Relaxed structures: Cmcm SrSn(111) on Pm-3m NbRh3(110)

1 cell of SrSn(111) on 2 of NbRh3(110), with [10-1] along [1-11]; the film is strained by +2.7% and −3.4% in the plane and +0.2% along its normal. The learned potential PET-MAD placed the film on the substrate, for up to three pairs of terminations. DFT then relaxed up to 6 Å on each side of the interface, with the rest of the substrate held and the rest of the film rigid, and the same atoms of each slab alone.

The interface (10 Nb, 30 Rh, 8 Sn and 8 Sr atoms), relaxed in r2SCAN+rVV10:
56
Lattice="3.8597 5.4584 0 -3.8597 5.4584 0 0 0 38.4" pbc="T T F"
Rh -0.002 5.45 6.972
Rh -0.002 10.909 6.972
Nb 0 2.726 7.054
Nb 0 8.185 7.054
Rh -1.931 4.073 8.151
Rh 1.928 4.073 8.151
Rh -1.93 6.834 8.152
Rh 1.93 6.833 8.152
Rh -0.001 2.725 9.57
Nb -0.001 5.458 9.579
Nb 3.859 5.458 9.579
Rh -0.001 8.183 9.57
Rh -1.929 4.092 10.945
Rh 1.93 4.092 10.945
Rh -1.93 6.82 10.944
Rh 1.93 6.82 10.944
Rh 0 0 12.31
Nb 0 2.729 12.31
Rh 0 5.458 12.31
Nb 0 8.188 12.31
Rh -1.93 4.094 13.674
Rh 1.93 4.094 13.674
Rh -1.93 6.823 13.674
Rh 1.93 6.823 13.674
Rh -0.001 2.729 15.035
Rh 0.005 8.187 15.047
Nb 0.003 5.461 15.06
Nb 0 10.915 15.063
Rh -1.925 4.094 16.387
Rh 1.935 4.089 16.358
Rh -1.931 6.83 16.358
Rh 1.934 6.821 16.374
Rh -0.002 5.487 17.726
Rh -0.007 10.892 17.736
Nb -0.007 2.714 17.792
Nb 0.005 8.183 17.824
Rh 1.861 4.114 19.019
Rh -1.946 6.797 19.021
Rh -1.871 4.071 19.094
Rh 1.945 6.856 19.117
Sr -0.133 10.576 21.018
Sn 1.247 2.713 21.093
Sr -0.123 5.793 21.226
Sn -1.666 2.708 21.513
Sn 2.158 6.224 23.962
Sr 0.743 3.061 24.248
Sr 0.828 9.404 24.759
Sn -0.594 6.284 24.928
Sn -0.369 4.349 27.158
Sr 2.094 6.636 27.361
Sr -1.69 7.62 28.064
Sn -3.051 4.425 28.279
Sn 0.957 7.911 30.492
Sr -0.369 4.723 30.629
Sr 3.546 5.635 31.31
Sn -1.747 7.939 31.466

The strained slab of Cmcm SrSn(111) alone (8 Sn and 8 Sr atoms), relaxed in r2SCAN+rVV10:
16
Lattice="3.8597 5.4584 0 -3.8597 5.4584 0 0 0 24" pbc="T T F"
Sn 0.776 2.725 6.655
Sr 3.199 5.018 6.744
Sr -0.611 5.912 7.438
Sn 1.916 8.204 7.628
Sn 2.054 6.236 9.819
Sr 0.692 3.048 10.023
Sr 0.764 9.457 10.703
Sn -0.636 6.3 10.929
Sn -0.402 4.309 13.064
Sr 2.061 6.596 13.266
Sr -1.723 7.58 13.969
Sn -3.084 4.385 14.184
Sn 0.924 7.871 16.397
Sr -0.402 4.683 16.534
Sr 3.513 5.594 17.215
Sn -1.779 7.899 17.372

The interface (10 Nb, 30 Rh, 8 Sn and 8 Sr atoms), relaxed in r2SCAN+rVV10:
56
Lattice="3.8597 5.4584 0 -3.8597 5.4584 0 0 0 38.4" pbc="T T F"
Rh -1.924 4.482 6.717
Rh 1.936 4.482 6.717
Nb 0 0.073 7.945
Nb 0 5.532 7.945
Rh 0 2.753 7.956
Rh 0 8.212 7.956
Rh -1.929 4.101 9.277
Rh 1.931 4.101 9.277
Rh -1.931 6.851 9.265
Rh 1.929 6.851 9.265
Rh 0 0.003 10.626
Nb -0.001 2.731 10.595
Rh 0 5.462 10.626
Nb -0.001 8.189 10.595
Rh -1.93 4.09 11.984
Rh 1.93 4.09 11.984
Rh -1.93 6.815 11.992
Rh 1.93 6.815 11.992
Nb 0 0 13.336
Rh 0 2.729 13.336
Nb 0 5.458 13.336
Rh 0 8.188 13.336
Rh -1.927 4.099 14.695
Rh 1.923 4.099 14.695
Rh -1.932 6.823 14.689
Rh 1.929 6.823 14.69
Rh -0.003 0.003 16.045
Nb -0.005 2.744 16.103
Rh -0.004 5.482 16.065
Nb -0.001 8.188 16.055
Rh 1.915 4.102 17.445
Rh -1.953 6.849 17.431
Rh 1.946 6.847 17.436
Rh -1.927 4.097 17.455
Nb 0.002 0.169 18.654
Nb -0.014 5.504 18.69
Rh -0.007 8.096 18.691
Rh -0.001 2.769 18.901
Rh 2.284 4.224 20.104
Rh -2.314 4.263 20.13
Sr 1.859 7.025 21.299
Sn -0.003 4.248 21.385
Sr -1.978 7.039 21.461
Sn -0.054 9.838 22.259
Sn 0.069 7.596 24.238
Sr -1.318 4.449 24.448
Sr 2.61 5.458 25.17
Sn 1.248 2.29 25.316
Sn -2.375 5.758 27.483
Sr 0.089 8.045 27.686
Sr 0.164 3.571 28.388
Sn 2.663 5.834 28.603
Sn -1.049 9.32 30.817
Sr -2.375 6.132 30.954
Sr 1.54 7.043 31.635
Sn 0.107 3.889 31.791

The interface (10 Nb, 30 Rh, 8 Sn and 8 Sr atoms), relaxed in r2SCAN+rVV10:
56
Lattice="3.8597 5.4584 0 -3.8597 5.4584 0 0 0 38.4" pbc="T T F"
Rh -1.927 4.115 6.848
Rh 1.933 4.115 6.848
Rh -1.929 6.794 6.847
Rh 1.931 6.794 6.847
Nb 0 0.002 8.032
Nb 0 5.46 8.032
Rh 0.001 2.73 8.138
Rh 0.001 8.188 8.138
Rh -1.93 4.095 9.463
Rh 1.929 4.095 9.463
Rh -1.929 6.821 9.462
Rh 1.93 6.821 9.462
Rh 0 0 10.824
Nb 0 2.732 10.79
Rh 0.001 5.458 10.824
Nb 0 8.19 10.79
Rh -1.93 4.094 12.161
Rh 1.93 4.094 12.161
Rh -1.93 6.823 12.161
Rh 1.93 6.823 12.161
Nb 0 0 13.526
Rh 0 2.729 13.526
Nb 0 5.458 13.526
Rh 0 8.188 13.526
Rh -1.93 4.093 14.895
Rh 1.936 4.091 14.893
Rh -1.931 6.82 14.901
Rh 1.937 6.821 14.899
Nb -0.008 2.727 16.244
Rh 0.007 5.468 16.214
Nb 0.009 8.194 16.225
Rh 0.002 10.912 16.25
Rh -1.956 4.073 17.708
Rh 1.96 4.109 17.699
Rh -1.937 6.808 17.663
Rh 1.944 6.828 17.737
Nb 0 5.37 18.717
Nb 0.002 0.048 18.871
Rh -0.043 8.201 18.934
Rh 0.064 2.727 18.96
Sn -1.005 6.723 20.94
Sr -2.136 3.409 21.13
Sr 1.623 4.25 21.541
Sn 0.109 1.071 21.767
Sn 0.38 10.023 24.081
Sr -1.044 6.887 24.26
Sr -0.943 2.332 24.914
Sn 1.499 4.677 25.074
Sn 1.732 2.716 27.264
Sr -3.524 5.003 27.466
Sr 0.411 5.987 28.169
Sn -0.95 2.792 28.384
Sn 3.058 6.277 30.598
Sr 1.732 3.09 30.735
Sr -2.072 4.001 31.416
Sn 0.355 6.305 31.572
